Relaxed structures: In0.5625Al0.4375P/GaAs on Al0.0625Ga0.9375As(001)

Each layer is strained to the substrate's lattice, and an alloy is one quasirandom cell.

A superlattice of the two layers (Al11As24Ga24In13P24), relaxed in r2SCAN:
96
Lattice="7.9931 0 0 0 7.9931 0 0 0 34.1551" pbc="T T T"
Al 4.016 4.012 0.749
In 7.972 4.01 0.734
In 4.017 7.976 0.788
In 7.97 7.975 0.797
P 2.093 4.092 2.124
P 5.899 3.994 2.207
P 1.998 7.903 2.301
P 5.991 0.004 2.382
In 2.013 2.057 3.642
Al 5.979 2.051 3.611
Al 2.012 5.94 3.598
Al 5.979 5.943 3.596
P 3.999 5.887 4.922
P 7.989 5.875 4.899
P 7.873 2.107 5.025
P 4.117 2.1 5.05
Al 4.03 4.032 6.399
Al 7.959 4.031 6.394
In 4.033 7.952 6.397
In 7.951 7.952 6.397
P 1.999 4.003 7.652
P 5.993 4.116 7.771
P 2.005 0.004 7.865
P 5.98 7.889 7.985
In 2.022 2.068 9.299
In 5.976 2.064 9.299
In 2.02 5.935 9.3
Al 5.979 5.94 9.297
P 7.883 5.962 10.671
P 0.002 2.018 10.794
P 4.113 5.865 10.76
P 4 2.119 10.883
In 7.95 7.948 12.231
In 4.035 7.953 12.222
Al 4.034 4.032 12.269
In 7.953 4.032 12.286
P 2.102 4.122 13.641
P 1.999 7.872 13.703
P 5.888 4.002 13.772
P 5.99 7.991 13.835
In 2.018 2.015 15.056
Al 5.974 2.012 15.105
Al 2.018 5.981 15.096
Al 5.974 5.984 15.111
P 0.001 5.977 16.406
P 3.994 5.996 16.449
P 4.083 1.998 16.519
P 7.906 2.014 16.476
Ga 4.01 4.011 17.794
Ga 7.979 4.011 17.779
Ga 4.009 7.98 17.794
Ga 7.978 7.98 17.752
As 1.987 0 19.175
As 1.994 3.997 19.185
As 5.998 4.014 19.217
As 6.004 7.976 19.207
Ga 1.994 1.997 20.598
Ga 5.998 1.997 20.603
Ga 1.994 5.996 20.598
Ga 5.998 5.996 20.634
As 0.001 1.998 22.021
As 3.994 1.996 22.016
As 0.008 5.996 22.031
As 3.988 5.997 22.026
Ga 0.003 0.002 23.439
Ga 3.994 0.002 23.439
Ga 0.003 3.995 23.438
Ga 3.994 3.995 23.437
As 1.997 0.001 24.855
As 5.996 0 24.851
As 1.996 3.995 24.856
As 5.997 3.996 24.852
Ga 1.995 1.997 26.268
Ga 5.998 1.997 26.267
Ga 1.996 5.996 26.269
Ga 5.998 5.996 26.269
As 0.002 1.991 27.69
As 3.995 1.998 27.672
As 0.001 6.001 27.694
As 3.996 5.994 27.677
Ga 0.003 0.002 29.126
Ga 3.995 0.003 29.084
Ga 0.003 3.993 29.097
Ga 3.995 3.993 29.086
As 2.023 0.002 30.529
As 5.972 0.008 30.516
As 2.004 3.994 30.509
As 5.99 3.988 30.497
Ga 2.024 2.006 31.943
Ga 5.972 2.006 31.938
Ga 2.025 5.986 31.934
Ga 5.974 5.987 31.902
As -0.001 1.978 33.301
As 7.979 6.012 33.266
As 4 2.082 33.4
As 4.018 5.909 33.365
